Relaxed structures: Fm-3m BaF2(110) on Imma SiB3(010)

2 cells of BaF2(110) on 1 of SiB3(010), with [001] along [001]; the film is strained by +0.7% and −4.0% in the plane and +1.5% along its normal. The learned potential PET-MAD placed the film on the substrate, for up to three pairs of terminations. DFT then relaxed up to 6 Å on each side of the interface, with the rest of the substrate held and the rest of the film rigid, and the same atoms of each slab alone.

The interface (96 B, 18 Ba, 36 F and 32 Si atoms), relaxed in r2SCAN+rVV10:
182
Lattice="6.1996 0 0 0 8.3524 0 0 0 60.48" pbc="T T F"
Si 6.019 2.188 7.904
Si 3.727 2.213 8.309
Si 6.197 0.407 9.3
Si 3.08 4.143 9.258
B 3.143 0.926 9.793
B 6.157 3.218 9.788
B 3.129 7.538 9.924
B 6.153 4.951 9.957
B 1.695 0.028 10.263
B 1.396 4.169 10.268
B 4.74 4.168 10.371
B 4.545 8.35 10.369
B 2.136 1.465 11.212
B 0.97 2.712 11.21
B 0.944 5.649 11.181
B 5.238 5.648 11.245
B 2.117 6.888 11.17
B 4.059 6.876 11.237
B 4.071 1.456 11.274
B 5.23 2.706 11.29
B 1.428 4.192 12.087
B 1.664 8.346 12.081
B 4.812 4.184 12.176
B 4.476 8.328 12.17
B 3.067 0.897 12.634
B 0.03 3.274 12.635
B 0.025 5.107 12.636
B 3.06 7.417 12.625
Si 3.115 4.177 13.167
Si 6.176 8.349 13.163
Si 2.706 1.936 14.35
Si 0.394 2.24 14.35
Si 0.394 6.112 14.35
Si 2.706 6.417 14.35
Si 6.184 0 15.546
Si 3.116 4.176 15.546
B 3.084 0.926 16.071
B 0.016 3.25 16.071
B 0.016 5.103 16.071
B 3.084 7.426 16.071
B 1.681 0 16.616
B 4.488 0 16.551
B 1.419 4.176 16.616
B 4.812 4.176 16.551
B 2.137 1.463 17.505
B 4.062 1.463 17.465
B 0.963 2.713 17.505
B 5.237 2.713 17.465
B 0.963 5.639 17.505
B 5.237 5.639 17.465
B 2.137 6.89 17.505
B 4.062 6.89 17.465
B 1.712 0 18.419
B 4.519 0 18.354
B 1.388 4.176 18.419
B 4.781 4.176 18.354
B 3.116 0.926 18.899
B 6.184 3.25 18.899
B 6.184 5.103 18.899
B 3.116 7.426 18.899
Si 0.016 0 19.425
Si 3.084 4.176 19.425
Si 3.494 1.936 20.621
Si 5.806 2.24 20.621
Si 5.806 6.112 20.621
Si 3.494 6.417 20.621
Si 0.016 0 21.817
Si 3.084 4.176 21.817
B 3.116 0.926 22.342
B 6.184 3.25 22.342
B 6.184 5.103 22.342
B 3.116 7.426 22.342
B 1.712 0 22.822
B 1.388 4.176 22.822
B 4.519 0 22.887
B 4.781 4.176 22.887
B 2.137 1.463 23.736
B 0.963 2.713 23.736
B 0.963 5.639 23.736
B 2.137 6.89 23.736
B 4.062 1.463 23.776
B 5.237 2.713 23.776
B 5.237 5.639 23.776
B 4.062 6.89 23.776
B 1.681 0 24.625
B 1.419 4.176 24.625
B 4.488 0 24.69
B 4.812 4.176 24.69
B 3.084 0.926 25.17
B 0.016 3.25 25.17
B 0.016 5.103 25.17
B 3.084 7.426 25.17
Si 6.184 0 25.696
Si 3.116 4.176 25.696
Si 2.706 1.936 26.892
Si 0.394 2.24 26.892
Si 0.394 6.112 26.892
Si 2.706 6.417 26.892
Si 3.126 4.217 28.093
Si 6.173 8.312 28.093
B 3.08 0.876 28.565
B 0.019 3.3 28.565
B 0.022 5.149 28.666
B 3.077 7.38 28.666
B 1.424 4.197 29.144
B 4.821 4.204 29.107
B 1.675 8.332 29.144
B 4.478 8.325 29.107
B 2.14 1.477 29.949
B 4.048 1.483 29.911
B 0.959 2.7 29.949
B 5.251 2.694 29.911
B 0.986 5.611 30.13
B 5.243 5.616 30.117
B 2.114 6.918 30.131
B 4.056 6.913 30.117
B 4.502 0.108 30.908
B 4.798 4.068 30.908
B 1.667 0.104 30.955
B 1.432 4.073 30.955
B 3.101 1.067 31.351
B 6.198 3.109 31.351
B 0.036 4.979 31.53
B 3.063 7.551 31.53
Si 6.161 0.503 31.924
Si 3.138 3.674 31.924
Si 3.516 6.005 32.837
Si 5.784 6.526 32.837
F 0.008 6.271 34.587
F 3.092 6.262 34.587
Ba 1.663 0.169 34.77
Ba 1.438 4.013 34.771
F 0.057 2.029 35.156
F 3.044 2.153 35.157
F 0.032 4.248 37.032
F 3.008 4.279 37.003
F 0.094 8.258 37.003
F 3.069 8.288 37.031
Ba 4.65 2.092 37.083
Ba 4.65 6.268 37.055
Ba 1.553 4.189 39.247
F 3.166 6.271 39.249
F 6.135 6.268 39.249
Ba 1.549 8.349 39.246
F 3.126 2.094 39.278
F 6.175 2.092 39.278
F 0.039 0.006 41.474
F 3.062 0.005 41.474
Ba 4.651 2.094 41.474
F 0.039 4.183 41.474
F 3.062 4.181 41.474
Ba 4.651 6.27 41.474
Ba 1.551 0.005 43.682
F 3.139 2.094 43.682
F 6.162 2.093 43.681
Ba 1.551 4.182 43.682
F 3.139 6.271 43.682
F 6.162 6.269 43.681
F 0.039 0.006 45.89
F 3.062 0.005 45.889
Ba 4.651 2.094 45.889
F 0.039 4.183 45.89
F 3.062 4.181 45.889
Ba 4.651 6.27 45.889
Ba 1.551 0.004 48.085
F 3.153 2.092 48.119
F 6.152 2.091 48.119
Ba 1.551 4.18 48.085
F 3.153 6.268 48.119
F 6.152 6.268 48.119
F 0.056 0.002 50.304
F 3.048 0.002 50.303
F 0.056 4.178 50.304
F 3.048 4.178 50.303
Ba 4.651 2.09 50.387
Ba 4.651 6.266 50.387
Ba 1.552 4.175 52.399
Ba 1.552 8.351 52.399
F 0.07 2.086 52.498
F 3.033 2.087 52.496
F 0.07 6.262 52.498
F 3.033 6.263 52.496

The strained slab of Fm-3m BaF2(110) alone (18 Ba and 36 F atoms), relaxed in r2SCAN+rVV10:
54
Lattice="6.1996 0 0 0 8.3524 0 0 0 30.72" pbc="T T F"
Ba 1.551 0.006 6.636
F 0.059 2.095 6.554
F 3.043 2.094 6.554
Ba 1.551 4.183 6.636
F 0.059 6.271 6.554
F 3.043 6.271 6.554
F 0.058 0.008 8.737
F 3.044 0.008 8.738
Ba 4.651 2.096 8.66
F 0.058 4.184 8.737
F 3.044 4.184 8.738
Ba 4.651 6.272 8.661
F 3.151 2.098 10.927
F 6.15 2.098 10.928
F 3.151 6.274 10.927
F 6.15 6.274 10.928
Ba 1.55 0.01 10.959
Ba 1.55 4.186 10.959
F 0.038 0.013 13.154
F 3.062 0.011 13.154
Ba 4.65 2.1 13.154
F 0.038 4.189 13.154
F 3.062 4.187 13.154
Ba 4.65 6.276 13.154
Ba 1.55 0.012 15.362
F 3.138 2.101 15.362
F 6.162 2.099 15.361
Ba 1.55 4.188 15.362
F 3.138 6.277 15.362
F 6.162 6.275 15.361
F 0.038 0.013 17.57
F 3.062 0.011 17.569
Ba 4.65 2.1 17.569
F 0.038 4.189 17.57
F 3.062 4.187 17.569
Ba 4.65 6.276 17.569
Ba 1.55 0.01 19.765
F 3.153 2.098 19.799
F 6.152 2.098 19.799
Ba 1.55 4.186 19.765
F 3.153 6.274 19.799
F 6.152 6.274 19.799
F 0.055 0.008 21.984
F 3.048 0.008 21.983
F 0.055 4.184 21.984
F 3.048 4.184 21.983
Ba 4.65 2.096 22.067
Ba 4.65 6.272 22.067
Ba 1.551 0.005 24.078
Ba 1.551 4.181 24.078
F 0.069 2.092 24.177
F 3.032 2.093 24.176
F 0.069 6.268 24.177
F 3.032 6.269 24.176
